Relaxed structures from a DFT study of interstitial O in amorphous In-Ga-Zn oxide (In:Ga:Zn = 4:1:1)

They can include metastable forms and reference structures, such as a clean host or a free molecule. Learned potentials proposed many of the starting structures, and made any amorphous part.

A periodic cell (Ga12In48O103Zn12), relaxed in r2SCAN:
175
Lattice="13.2307 0 0 0 13.2307 0 0 0 13.2307" pbc="T T T"
Ga 2.598 9.89 0.148
In 8.083 0.292 0.269
O 10.987 4.601 0.253
O 0.791 9.555 0.284
O 6.351 12.391 0.325
In 7.291 8.756 0.41
Ga 10.921 2.824 0.518
O 3.593 1.982 0.563
In 9.447 6.006 0.608
Ga 12.711 8.199 0.927
In 12.93 11.257 0.906
In 4.632 5.928 0.99
In 7.153 3.704 1.144
O 11.525 9.676 1.1
O 8.723 10.123 1.102
O 1.077 12.838 1.163
O 11.416 12.729 1.343
In 2.138 3.272 1.372
O 11.13 7.061 1.5
Zn 5.117 11.554 1.592
O 3.719 12.89 1.573
O 3.381 10.326 1.72
O 0.451 4.784 1.808
O 8.358 7.465 1.935
In 12.798 1.012 2.01
Ga 4.712 1.108 2.127
O 6.172 9.91 2.057
O 6.358 2.043 2.167
O 10.879 2.187 2.247
O 8.754 4.559 2.182
O 3.197 4.839 2.173
O 3.662 7.37 2.195
In 10.012 8.812 2.298
O 8.404 13.059 2.408
O 6.052 5.176 2.542
Zn 1.999 6.424 2.495
O 0.415 7.541 2.494
Zn 2.267 11.769 2.588
O 1.079 2.16 2.768
O 12.614 4.404 2.756
In 7.7 11.066 2.856
In 4.54 9.001 2.998
O 0.429 10.791 3.065
In 10.361 12.52 3.123
O 3.819 2.234 3.293
O 5.691 12.917 3.286
In 11.875 6.32 3.429
In 7.71 6.261 3.48
In 10.103 3.554 3.64
O 9.668 10.53 3.637
In 4.795 3.999 3.744
In 7.232 1.123 3.939
O 11.379 8.32 3.901
O 12.148 0.138 3.959
In 0.134 9.016 4.053
O 10.117 5.541 4.29
O 1.965 12.67 4.268
In 2.341 1.4 4.423
O 5.895 7.965 4.365
O 3.853 10.333 4.418
Zn 0.08 3.766 4.605
O 8.585 2.567 4.653
O 8.614 7.915 4.912
O 6.959 10.911 4.903
In 0.17 11.933 4.934
O 5.994 2.765 5.046
O 13.195 5.727 4.994
O 9.568 13.072 5.015
In 5.068 11.996 5.087
O 3.914 5.192 5.161
Zn 4.747 6.814 5.226
O 11.546 2.98 5.27
O 7.369 5.4 5.326
O 1.564 8.092 5.257
In 10.347 9.306 5.458
O 1.383 2.755 5.559
O 12.303 10.203 5.651
In 11.205 0.919 5.755
Ga 7.565 3.627 5.828
In 7.093 9.014 5.81
O 6.699 0.196 5.939
O 3.837 0.373 5.922
In 2.978 9.459 6.101
In 9.241 6.243 6.176
Ga 0.927 6.624 6.238
In 8.302 12.137 6.333
O 1.541 10.92 6.615
O 10.656 7.639 6.745
O 8.864 10.128 6.728
O 12.573 12.845 6.74
In 5.318 1.683 6.763
O 3.881 7.7 6.756
O 4.45 10.948 6.936
O 9.319 4.278 6.99
Zn 3.648 4.877 7.011
O 1.667 5.163 7.225
In 2.788 12.416 7.342
In 11.198 3.46 7.394
O 10.243 1.55 7.521
O 3.845 3.008 7.526
Zn 12.92 10.809 7.512
In 1.68 2.868 7.601
O 6.901 3.407 7.579
O 6.409 8.75 7.848
O 0.382 7.291 7.903
O 12.876 2.412 8.068
O 8.156 6.307 8.146
O 1.963 0.864 8.315
In 11.699 7.777 8.446
O 8.951 12.291 8.372
O 12.066 5.153 8.483
Ga 8.158 4.467 8.593
In 4.72 7.358 8.606
Zn 9.54 10.412 8.596
In 13.021 0.447 8.68
O 11.505 9.905 8.653
O 5.357 1.065 8.78
O 4.299 5.369 8.811
Ga 0.707 5.524 8.824
In 5.122 10.564 8.843
Ga 9.77 0.621 9.025
Zn 5.35 3.515 9.001
Ga 7.598 7.811 8.999
O 0.37 11.773 9.199
O 3.448 11.952 9.33
Zn 6.904 0.185 9.504
O 1.484 3.774 9.575
O 8.904 8.879 9.637
O 9.639 4.046 9.796
O 4.103 8.981 9.754
In 3.483 0.941 9.869
O 11.323 0.429 10.031
O 8.365 1.296 9.992
O 6.376 11.65 10.025
O 6.956 4.137 10.132
Ga 11.138 5.056 10.11
O 6.325 7.209 10.212
O 1.564 6.286 10.275
O 10.973 6.923 10.261
Zn 2.081 11.023 10.303
O 0.877 9.542 10.423
In 12.349 10.657 10.535
O 4.146 2.972 10.562
In 3.041 4.802 10.656
Ga 9.865 8.201 11.096
O 1.73 1.008 11.237
O 12.349 4.221 11.176
In 0.572 2.705 11.281
In 8.475 2.964 11.304
In 1.316 7.907 11.477
O 10.82 9.666 11.545
In 4.837 8.133 11.62
O 4.46 0.369 11.68
In 6.456 5.555 11.655
O 4.276 6.026 11.741
In 5.365 11.692 11.871
O 12.52 11.921 12.147
In 11.184 0.271 12.193
O 3.018 11.292 12.18
In 5.052 2.325 12.332
O 5.912 9.741 12.323
O 9.429 12.377 12.436
O 8.857 7.593 12.463
O 1.582 4.031 12.63
O 8.179 4.707 12.641
O 3.014 8.309 12.579
O 9.734 1.88 12.706
O 7.096 2.018 12.7
O 13.123 7.103 12.729
In 2.608 0.102 12.987
In 12.945 5.102 13.014
Zn 10.059 10.662 13.007
O 12.483 1.91 13.077
O 5.487 4.223 13.187
O 6.079 7.103 13.214

A periodic cell (Ga12In48O103Zn12), relaxed in HSE06:
175
Lattice="13.2307 0 0 0 13.2307 0 0 0 13.2307" pbc="T T T"
Ga 2.61 9.901 0.144
O 10.993 4.593 0.237
In 8.064 0.293 0.28
O 0.812 9.57 0.322
O 6.346 12.391 0.311
In 7.289 8.742 0.411
Ga 10.92 2.815 0.497
O 3.607 2.003 0.577
In 9.459 5.994 0.578
Ga 12.744 8.199 0.933
In 12.925 11.253 0.904
In 7.151 3.688 1.123
In 4.699 5.937 1.07
O 11.543 9.657 1.092
O 8.73 10.085 1.091
O 1.073 12.821 1.139
In 2.151 3.302 1.376
O 11.426 12.709 1.38
O 11.148 7.043 1.49
Zn 5.127 11.595 1.612
O 3.711 12.92 1.588
O 3.4 10.35 1.708
O 0.439 4.784 1.83
O 8.385 7.426 1.934
In 12.798 0.997 1.998
Ga 4.699 1.138 2.142
O 8.778 4.506 2.143
O 6.183 9.928 2.061
O 6.36 2.045 2.171
O 10.913 2.201 2.231
O 3.21 4.867 2.161
O 3.71 7.391 2.228
In 10.028 8.794 2.267
O 8.397 13.035 2.417
Zn 2.03 6.462 2.476
O 0.424 7.546 2.509
O 6.099 5.151 2.567
Zn 2.261 11.776 2.599
O 1.099 2.132 2.705
O 12.651 4.434 2.789
In 7.727 11.035 2.857
In 4.542 9.054 3.01
O 0.429 10.786 3.086
In 10.361 12.507 3.136
O 3.826 2.265 3.32
O 5.669 12.945 3.302
In 11.865 6.322 3.428
In 7.867 6.137 3.455
In 10.118 3.518 3.637
O 9.677 10.511 3.616
In 4.835 4.002 3.775
In 7.218 1.118 3.937
O 11.371 8.313 3.888
O 12.138 0.14 3.967
In 0.118 9.019 4.057
O 10.083 5.525 4.25
O 1.92 12.712 4.264
In 2.31 1.427 4.388
O 5.803 8.083 4.445
O 3.812 10.386 4.413
O 8.583 2.554 4.634
Zn 0.061 3.815 4.675
O 8.6 7.894 4.925
O 6.969 10.923 4.897
In 0.156 11.934 4.932
O 13.121 5.761 5.049
O 9.585 13.055 5.023
O 6.007 2.753 5.065
In 5.074 11.997 5.09
O 3.951 5.204 5.156
Zn 4.705 6.86 5.247
O 11.534 2.971 5.279
O 7.403 5.368 5.305
O 1.529 8.114 5.284
In 10.337 9.284 5.443
O 1.384 2.767 5.557
O 12.285 10.204 5.64
In 11.207 0.908 5.761
Ga 7.586 3.605 5.838
In 7.1 9.023 5.805
O 6.7 0.192 5.94
O 3.832 0.355 5.921
In 2.971 9.479 6.09
In 9.23 6.236 6.187
Ga 0.895 6.649 6.264
In 8.303 12.136 6.321
O 1.541 10.933 6.621
In 5.294 1.666 6.747
O 10.643 7.629 6.741
O 8.873 10.133 6.703
O 12.568 12.839 6.742
O 3.827 7.726 6.788
O 4.449 10.949 6.938
O 9.34 4.278 6.996
Zn 3.622 4.866 6.99
O 1.648 5.173 7.221
In 2.786 12.423 7.337
In 11.201 3.441 7.401
O 10.252 1.542 7.521
O 3.832 3.001 7.503
Zn 12.912 10.809 7.509
In 1.678 2.847 7.601
O 6.929 3.398 7.583
O 6.415 8.73 7.831
O 0.337 7.277 7.931
O 12.883 2.388 8.048
O 8.162 6.295 8.142
O 1.962 0.856 8.33
In 11.662 7.776 8.446
O 8.946 12.287 8.352
O 12.064 5.111 8.494
Ga 8.169 4.463 8.599
In 4.731 7.368 8.597
Zn 9.54 10.404 8.578
In 13.007 0.436 8.675
O 11.509 9.892 8.657
O 5.34 1.09 8.772
O 4.33 5.376 8.759
Ga 0.691 5.509 8.824
In 5.094 10.571 8.843
Ga 9.753 0.615 9.016
Zn 5.373 3.482 8.983
Ga 7.597 7.801 8.985
O 0.341 11.772 9.221
O 3.431 11.956 9.319
Zn 6.878 0.197 9.506
O 1.497 3.771 9.568
O 8.91 8.859 9.614
O 9.635 4.045 9.816
O 4.13 8.975 9.753
In 3.479 0.938 9.881
O 11.307 0.435 10.019
O 8.355 1.29 9.992
O 6.332 11.662 10.021
O 6.961 4.134 10.135
Ga 11.143 5.04 10.119
O 6.34 7.209 10.205
O 1.579 6.278 10.254
O 10.962 6.911 10.251
Zn 2.064 11.047 10.316
O 0.882 9.548 10.477
In 12.344 10.629 10.545
O 4.153 2.978 10.557
In 3.093 4.827 10.552
Ga 9.853 8.19 11.084
O 12.375 4.238 11.183
O 1.748 1.031 11.263
In 0.6 2.728 11.3
In 8.459 2.958 11.303
In 1.348 7.883 11.462
O 10.793 9.661 11.525
In 6.442 5.552 11.645
In 4.85 8.13 11.617
O 4.465 0.381 11.682
O 4.303 6.036 11.657
In 5.36 11.686 11.876
In 11.164 0.277 12.167
O 3.034 11.31 12.185
O 12.442 11.89 12.157
In 5.035 2.346 12.335
O 5.922 9.734 12.32
O 8.862 7.581 12.461
O 9.42 12.398 12.468
O 8.162 4.708 12.635
O 3.025 8.328 12.559
O 9.711 1.89 12.704
O 7.076 2.021 12.705
O 1.545 4.02 12.677
O 13.183 7.097 12.748
In 2.622 0.115 13.003
O 12.452 1.878 13.046
In 12.946 5.108 13.035
Zn 10.058 10.67 12.993
O 5.481 4.244 13.195
O 6.071 7.101 13.216

A periodic cell (Ga12In48O103Zn12, charge -1, net moment 1 μB), relaxed in r2SCAN:
175
Lattice="13.2307 0 0 0 13.2307 0 0 0 13.2307" pbc="T T T"
O 5.582 4.215 0
O 6.074 7.127 0.012
Ga 2.568 9.945 0.169
O 0.754 9.712 0.272
In 7.965 0.394 0.44
O 10.968 4.679 0.386
In 7.277 8.801 0.412
O 6.328 12.37 0.398
O 3.45 2.078 0.633
Ga 10.819 2.882 0.578
In 9.418 6.063 0.629
Ga 12.721 8.345 0.867
O 9.011 2.205 1.048
In 4.637 5.891 1.003
In 12.881 11.379 0.973
O 11.486 9.78 1.095
O 8.704 10.156 1.132
In 7.298 3.658 1.159
O 1.034 12.976 1.251
In 1.948 3.429 1.44
O 11.159 7.134 1.434
O 11.377 12.856 1.441
O 3.675 12.908 1.521
Zn 5.099 11.593 1.694
O 3.344 10.349 1.759
O 0.422 5.109 1.88
O 8.342 7.543 1.929
In 12.8 1.13 2.109
Ga 4.589 1.151 2.116
O 6.292 1.974 2.067
O 6.129 9.891 2.093
O 3.257 4.787 2.218
O 3.614 7.34 2.179
O 8.712 4.753 2.311
In 10.045 8.807 2.308
O 11.287 2.613 2.384
Zn 1.923 6.399 2.416
O 0.445 7.747 2.418
O 6.02 5.176 2.558
Zn 2.243 11.82 2.586
O 8.332 12.984 2.592
In 7.692 10.985 2.908
O 0.978 2.408 3.019
In 4.481 8.971 2.991
O 0.398 10.867 3.083
In 12.119 6.253 3.18
In 10.349 12.49 3.205
O 5.553 12.908 3.334
O 3.805 2.203 3.397
In 7.551 6.372 3.45
In 10.062 3.619 3.712
In 4.753 4.007 3.731
O 9.679 10.487 3.666
In 7.127 1.104 3.916
O 11.413 8.24 3.903
O 12.154 0.173 4.007
In 0.108 9.065 4.044
O 10.503 5.523 4.314
O 1.993 12.678 4.288
O 5.896 7.898 4.356
O 3.858 10.261 4.475
In 2.388 1.39 4.579
O 8.581 2.495 4.623
Zn 0.121 3.577 4.615
O 0.238 5.553 4.702
O 8.616 7.884 4.872
O 6.923 10.865 4.945
O 5.988 2.751 5.03
In 0.182 11.971 4.965
In 5.03 11.959 5.14
O 9.665 12.968 5.132
O 3.931 5.168 5.212
O 7.518 5.348 5.247
Zn 4.671 6.834 5.241
O 1.538 8.069 5.216
O 11.578 2.979 5.386
In 10.368 9.273 5.438
O 12.295 10.232 5.649
In 11.23 0.926 5.807
O 1.251 2.526 5.768
Ga 7.577 3.593 5.794
In 7.11 8.958 5.836
O 6.682 0.177 5.949
O 3.838 0.355 6.015
In 9.352 6.199 6.061
Ga 0.937 6.524 6.104
In 2.92 9.433 6.139
In 8.277 12.095 6.343
O 1.523 10.921 6.644
O 8.861 10.072 6.713
In 5.338 1.691 6.801
O 10.649 7.641 6.755
O 3.834 7.684 6.784
O 12.619 12.861 6.792
O 9.343 4.264 6.953
O 4.406 10.932 6.995
Zn 3.64 4.859 7.053
O 1.638 5.111 7.187
In 2.762 12.404 7.423
O 6.897 3.41 7.542
In 11.192 3.446 7.512
Zn 12.901 10.83 7.532
O 10.289 1.522 7.58
O 3.833 2.998 7.561
In 1.657 2.863 7.737
O 0.37 7.261 7.753
O 6.375 8.739 7.857
O 8.132 6.331 8.058
O 1.954 0.859 8.391
O 12.845 2.453 8.372
In 11.729 7.783 8.43
O 8.927 12.225 8.365
Ga 8.152 4.512 8.527
O 12.073 5.206 8.518
In 4.694 7.36 8.635
Zn 9.546 10.371 8.576
O 11.513 9.906 8.664
In 13 0.446 8.753
O 5.332 1.129 8.844
O 4.286 5.371 8.841
Ga 0.724 5.58 8.79
In 5.105 10.575 8.904
Ga 9.747 0.539 9.023
Zn 5.335 3.505 9.047
Ga 7.581 7.786 8.989
O 0.387 11.783 9.231
O 3.441 11.964 9.398
Zn 6.853 0.226 9.599
O 1.47 3.867 9.631
O 8.854 8.886 9.635
O 9.643 4.118 9.723
O 4.088 8.977 9.789
In 3.456 0.979 9.93
O 8.342 1.333 9.865
O 11.268 0.194 10.031
O 6.947 4.207 10.083
Ga 11.12 5.13 10.145
O 6.319 11.697 10.098
O 1.666 6.409 10.156
O 6.311 7.209 10.23
O 10.961 7.006 10.26
O 0.812 9.579 10.431
Zn 2.041 11.053 10.356
O 4.117 3.009 10.62
In 12.3 10.741 10.567
In 3.022 4.843 10.705
Ga 9.844 8.276 11.1
In 8.404 2.986 11.2
O 1.648 1.092 11.252
In 0.487 2.804 11.334
O 12.334 4.378 11.256
In 1.318 7.94 11.44
O 10.697 9.818 11.527
In 6.477 5.572 11.688
In 4.82 8.137 11.665
O 4.374 0.414 11.76
O 4.266 6.023 11.826
In 5.301 11.739 11.948
In 11.182 0.345 12.214
O 10.038 2.171 12.226
O 2.966 11.351 12.21
O 12.51 11.994 12.201
O 5.87 9.771 12.343
In 4.993 2.365 12.419
O 7.026 1.922 12.451
O 8.842 7.642 12.462
O 8.202 4.731 12.631
O 2.978 8.366 12.586
O 9.396 12.56 12.6
O 1.535 4.116 12.655
O 13.08 7.22 12.67
In 2.512 0.193 13.002
Zn 9.987 10.791 13.042
In 12.909 5.227 13.14
O 12.477 1.962 13.168

A periodic cell (Ga12In48O103Zn12, charge -1, net moment 1 μB), relaxed in HSE06:
175
Lattice="13.2307 0 0 0 13.2307 0 0 0 13.2307" pbc="T T T"
O 5.564 4.238 0.005
O 6.057 7.133 0.005
Ga 2.579 9.954 0.166
O 0.772 9.724 0.3
In 7.962 0.389 0.421
O 10.95 4.664 0.365
In 7.279 8.79 0.405
O 6.314 12.393 0.39
O 3.464 2.09 0.641
Ga 10.811 2.87 0.577
In 9.414 6.051 0.633
Ga 12.746 8.342 0.881
In 4.66 5.9 1.036
In 12.875 11.375 0.969
O 8.99 2.181 1.057
In 7.285 3.65 1.14
O 11.502 9.761 1.095
O 8.71 10.129 1.121
O 1.021 12.972 1.23
O 11.166 7.116 1.436
In 1.955 3.428 1.487
O 11.376 12.823 1.476
O 3.664 12.934 1.541
Zn 5.102 11.625 1.713
O 3.359 10.365 1.754
O 0.395 5.129 1.935
O 8.348 7.533 1.933
In 12.776 1.116 2.102
Ga 4.583 1.177 2.122
O 6.279 2.003 2.098
O 6.139 9.91 2.089
O 3.256 4.806 2.217
O 3.628 7.358 2.179
O 8.695 4.739 2.293
In 10.057 8.793 2.288
O 11.278 2.611 2.378
Zn 1.925 6.413 2.413
O 0.448 7.761 2.439
O 6.017 5.181 2.576
Zn 2.225 11.828 2.585
O 8.319 12.963 2.594
In 7.714 10.961 2.902
O 0.962 2.381 3.005
In 4.497 8.99 2.979
O 0.395 10.862 3.097
In 12.121 6.256 3.194
In 10.336 12.48 3.214
O 3.786 2.226 3.399
In 7.562 6.361 3.448
O 5.539 12.931 3.35
In 10.048 3.609 3.693
In 4.761 4.006 3.737
O 9.683 10.471 3.651
In 7.123 1.098 3.911
O 11.41 8.241 3.896
O 12.137 0.165 4.014
In 0.096 9.069 4.052
O 10.501 5.5 4.297
O 5.908 7.909 4.34
O 1.959 12.69 4.292
O 3.88 10.258 4.479
In 2.373 1.388 4.559
O 8.571 2.495 4.609
Zn 0.118 3.588 4.635
O 0.201 5.569 4.747
O 8.62 7.867 4.88
O 6.934 10.861 4.938
O 5.984 2.743 5.042
In 0.161 11.969 4.961
In 5.048 11.954 5.143
O 9.661 12.967 5.131
O 3.974 5.184 5.201
O 7.55 5.33 5.233
Zn 4.669 6.869 5.241
O 1.503 8.094 5.257
O 11.583 2.955 5.38
In 10.366 9.258 5.428
O 12.284 10.236 5.645
In 11.223 0.914 5.807
O 1.33 2.591 5.75
Ga 7.576 3.582 5.793
In 7.125 8.956 5.815
O 6.682 0.165 5.947
O 3.833 0.343 6.002
In 9.366 6.181 6.051
Ga 0.911 6.54 6.133
In 2.913 9.456 6.128
In 8.281 12.092 6.335
O 10.647 7.631 6.744
O 8.876 10.081 6.693
O 1.528 10.934 6.656
In 5.317 1.674 6.78
O 3.839 7.728 6.773
O 12.616 12.86 6.792
O 9.377 4.266 6.964
Zn 3.629 4.847 7.022
O 4.407 10.948 6.999
O 1.641 5.131 7.204
In 2.762 12.417 7.414
O 6.932 3.404 7.544
In 11.215 3.434 7.484
Zn 12.896 10.835 7.535
O 10.297 1.524 7.573
O 3.842 2.999 7.559
In 1.667 2.856 7.737
O 0.32 7.242 7.78
O 6.405 8.705 7.818
O 8.158 6.316 8.055
O 12.869 2.435 8.305
O 1.958 0.857 8.399
In 11.689 7.778 8.433
O 8.934 12.234 8.351
Ga 8.18 4.508 8.53
O 12.072 5.158 8.534
In 4.739 7.388 8.594
Zn 9.548 10.37 8.565
In 12.988 0.446 8.748
O 11.52 9.892 8.672
O 5.321 1.13 8.823
O 4.328 5.403 8.778
Ga 0.704 5.567 8.798
In 5.065 10.607 8.909
Ga 9.735 0.558 9.016
Zn 5.378 3.468 9.02
Ga 7.6 7.772 8.969
O 0.349 11.788 9.262
O 3.415 11.973 9.387
Zn 6.839 0.231 9.591
O 1.489 3.86 9.638
O 8.872 8.866 9.618
O 9.632 4.119 9.761
O 4.126 8.974 9.767
In 3.454 0.984 9.936
O 8.332 1.328 9.879
O 11.262 0.271 10.027
O 6.949 4.209 10.084
O 1.662 6.398 10.15
O 6.283 11.707 10.098
Ga 11.129 5.102 10.158
O 6.332 7.214 10.216
O 10.959 6.985 10.255
Zn 2.019 11.083 10.376
O 0.827 9.577 10.476
O 4.131 3.018 10.601
In 3.106 4.884 10.552
In 12.303 10.694 10.584
Ga 9.837 8.252 11.096
In 8.381 2.99 11.208
O 1.666 1.113 11.279
O 12.354 4.376 11.273
In 0.525 2.827 11.374
In 1.338 7.916 11.441
O 10.691 9.789 11.521
In 4.837 8.143 11.645
In 6.466 5.577 11.68
O 4.377 0.427 11.753
O 4.284 6.034 11.754
In 5.299 11.742 11.957
In 11.161 0.351 12.189
O 2.978 11.371 12.219
O 12.43 11.959 12.207
O 9.963 2.15 12.275
O 5.879 9.772 12.338
In 4.973 2.391 12.414
O 6.998 1.947 12.474
O 8.844 7.626 12.465
O 8.175 4.737 12.636
O 2.995 8.394 12.553
O 9.393 12.559 12.608
O 13.137 7.204 12.705
O 1.459 4.076 12.769
In 2.529 0.207 13.018
Zn 9.998 10.787 13.031
O 12.424 1.917 13.159
In 12.894 5.223 13.187

A periodic cell (Ga12In48O103Zn12, charge -2), relaxed in r2SCAN:
175
Lattice="13.2307 0 0 0 13.2307 0 0 0 13.2307" pbc="T T T"
O 5.597 4.213 0.016
O 6.082 7.132 0.009
Ga 2.575 9.951 0.166
O 0.763 9.709 0.286
O 10.911 4.65 0.36
In 7.285 8.813 0.407
O 6.387 12.408 0.421
In 8.027 0.48 0.496
O 3.436 2.084 0.631
Ga 10.639 2.843 0.555
In 9.41 6.079 0.619
Ga 12.736 8.336 0.876
In 4.644 5.888 1.005
In 12.876 11.38 0.962
O 11.495 9.767 1.08
O 8.715 10.175 1.121
In 7.325 3.645 1.168
O 8.936 2.248 1.279
O 1.039 12.963 1.255
In 1.931 3.43 1.446
O 11.166 7.118 1.435
O 11.373 12.843 1.452
O 3.68 12.908 1.504
Zn 5.131 11.629 1.704
O 3.352 10.355 1.756
O 0.411 5.104 1.891
O 8.335 7.584 1.93
Ga 4.543 1.169 2.119
In 12.79 1.155 2.06
O 6.215 2.012 2.091
O 6.131 9.901 2.087
O 3.247 4.791 2.214
O 3.614 7.347 2.168
O 11.344 2.676 2.329
O 8.684 4.841 2.31
In 10.057 8.81 2.291
Zn 1.924 6.395 2.409
O 0.449 7.736 2.428
O 5.999 5.198 2.576
Zn 2.244 11.822 2.574
O 8.326 12.965 2.643
In 7.704 10.971 2.909
O 0.973 2.4 3.029
In 4.482 8.978 2.982
O 0.398 10.85 3.081
In 12.109 6.227 3.189
In 10.354 12.49 3.215
O 5.53 12.913 3.342
O 3.768 2.207 3.416
In 7.539 6.393 3.447
In 9.997 3.584 3.595
In 4.751 3.996 3.726
O 9.689 10.473 3.663
In 7.109 1.121 3.89
O 11.413 8.222 3.9
O 12.165 0.187 3.993
In 0.11 9.05 4.049
O 10.505 5.459 4.305
O 2.003 12.666 4.284
O 5.891 7.901 4.356
O 3.865 10.253 4.479
In 2.356 1.386 4.594
O 8.575 2.487 4.629
Zn 0.088 3.563 4.616
O 0.231 5.545 4.717
O 8.614 7.87 4.874
O 6.919 10.854 4.946
In 0.179 11.967 4.941
O 5.98 2.752 5.035
In 5.026 11.961 5.146
O 3.931 5.158 5.217
O 7.514 5.344 5.243
Zn 4.675 6.821 5.236
O 1.541 8.058 5.224
O 9.707 12.929 5.16
O 11.57 2.973 5.402
In 10.366 9.257 5.432
O 12.294 10.222 5.641
In 11.246 0.93 5.8
O 1.23 2.526 5.788
Ga 7.579 3.59 5.798
In 7.11 8.947 5.843
O 6.676 0.176 5.942
O 3.828 0.351 6.027
In 9.365 6.169 6.037
Ga 0.935 6.515 6.115
In 2.93 9.423 6.141
In 8.265 12.085 6.325
O 1.53 10.907 6.632
O 10.656 7.617 6.741
O 8.862 10.058 6.702
In 5.332 1.691 6.803
O 3.844 7.675 6.785
O 12.642 12.856 6.773
O 9.33 4.247 6.955
O 4.409 10.926 7.005
Zn 3.644 4.854 7.062
O 1.641 5.111 7.203
In 2.752 12.394 7.432
O 6.886 3.407 7.542
In 11.184 3.437 7.521
Zn 12.911 10.82 7.515
O 10.313 1.497 7.591
O 3.828 2.994 7.572
In 1.651 2.865 7.755
O 0.374 7.264 7.761
O 6.375 8.732 7.861
O 8.13 6.325 8.052
O 1.957 0.858 8.391
O 12.837 2.448 8.408
In 11.728 7.78 8.423
O 8.886 12.204 8.352
Ga 8.148 4.508 8.531
O 12.075 5.21 8.515
In 4.693 7.352 8.642
O 11.51 9.907 8.645
Zn 9.54 10.365 8.562
In 13.004 0.434 8.734
O 5.33 1.121 8.845
Ga 0.727 5.576 8.81
O 4.29 5.364 8.851
In 5.1 10.583 8.921
Ga 9.747 0.494 9.01
Ga 7.582 7.775 8.988
Zn 5.338 3.508 9.062
O 0.42 11.774 9.202
O 3.437 11.961 9.403
Zn 6.86 0.23 9.596
O 1.468 3.865 9.648
O 8.852 8.884 9.627
O 9.656 4.134 9.703
O 8.359 1.323 9.842
O 4.094 8.973 9.793
In 3.461 0.98 9.937
O 11.269 0.027 9.973
O 6.965 4.187 10.087
Ga 11.125 5.139 10.149
O 6.324 11.702 10.107
O 1.689 6.423 10.152
O 6.315 7.201 10.236
O 10.966 7.023 10.26
Zn 2.035 11.049 10.372
O 0.78 9.592 10.455
In 12.276 10.798 10.537
O 4.127 3.01 10.637
In 3.004 4.83 10.745
Ga 9.853 8.301 11.096
O 1.663 1.096 11.245
In 8.472 2.963 11.207
O 12.384 4.442 11.239
In 0.466 2.797 11.379
In 1.299 7.941 11.444
O 10.677 9.865 11.507
In 6.481 5.551 11.688
In 4.826 8.134 11.671
O 4.388 0.415 11.769
O 4.272 6.016 11.838
In 5.353 11.768 11.979
O 10.197 2.213 12.069
In 11.203 0.386 12.159
O 2.962 11.357 12.21
O 12.519 12.016 12.195
O 5.873 9.781 12.344
O 7.05 1.93 12.436
In 5.016 2.36 12.434
O 8.855 7.669 12.462
O 8.211 4.738 12.619
O 2.976 8.375 12.571
O 9.411 12.617 12.609
O 1.54 4.133 12.663
O 13.093 7.198 12.693
In 2.504 0.192 12.994
Zn 9.975 10.841 13.028
O 12.544 1.953 13.162
In 12.86 5.2 13.17
